Crystal record: Li3AgH4Se4 (P2)

Li3AgH4Se4 was built from LiHSe (Ama2; itself a constructed crystal) by replacing 25% of the Li by Na in an ordered pattern, then replacing Na by Ag.

Our DFT code relaxed the cell in HSE06, with our DFT code's soft PAW datasets, plane waves to 420 eV, Gaussian smearing of 0.02 eV. That geometry also served for MS2 (GPAW). A copy was also relaxed with r2SCAN (our DFT code) and the machine-learned potential PET-OMAD-S.

Computing times, on virtual CPUs of a shared AMD EPYC server
Method | k-points | One run
HSE06 (our DFT code) | 5×5×4 | 73 s on 4 CPUs
HSE06 (VASP) | 3×3×3 | not given
r2SCAN (our DFT code) | 5×5×4 | 78 s on 1 CPU
MS2 (GPAW) | 5×5×4 | not given
HLE17 (VASP) | 5×5×4 | not given
DD-r2SCANH (our DFT code) | 3×3×2 | 91 s on 1 CPU
PET-OMAD-S | n/a | under 1 s on 1 CPU
One run is the wall time to compute the 12-atom cell from scratch, at fixed geometry with those k-points, plus any analysis of its bands, orbitals and charges, which differs between methods. One run of DD-r2SCANH (our DFT code) leaves out the run for its permittivity. Semilocal runs correct the energies, forces and stresses of HSE06 (VASP) for a coarse k-mesh, and a single run's time leaves them out.

The crystal is monoclinic, P2 (No. 3), with a = 5.981 Å, b = 5.942 Å, c = 6.413 Å, β = 92.3°. Its sites are H 2e (0.073, 0.450, 0.226), 2e (0.554, 0.933, 0.233); Ag 1a (0, 0.977, 0); Li 1c (1/2, 0.492, 0), 1b (0, 0.018, 1/2), 1d (1/2, 0.506, 1/2); Se 2e (0.241, 0.272, 0.254), 2e (0.731, 0.763, 0.260).

Property | Method and value
Band gap (eV) | HSE06 gives 3.27, r2SCAN gives 2.68, MS2 gives 2.66
Formation energy (eV/atom) | HSE06 gives −0.574, r2SCAN gives −0.570, PET-OMAD-S gives −0.483
Volume per atom (Å³) | HSE06 gives 18.98, r2SCAN gives 18.71, PET-OMAD-S gives 17.67
Bulk modulus (GPa) | PET-OMAD-S gives 19
Harmonic-mean electron mass (m_e) | r2SCAN gives 0.380
Harmonic-mean hole mass (m_e) | r2SCAN gives 0.76

In HSE06 the gap is direct; the valence edge is mainly Se p. The hybrid DD-r2SCANH in our DFT code disagrees on the band gap, giving 4.35 eV. HLE17 in the program VASP disagrees on the harmonic-mean hole mass, giving 1.01 m_e.

At 0 K, PBEsol in our DFT code finds no imaginary vibration at the zone centre.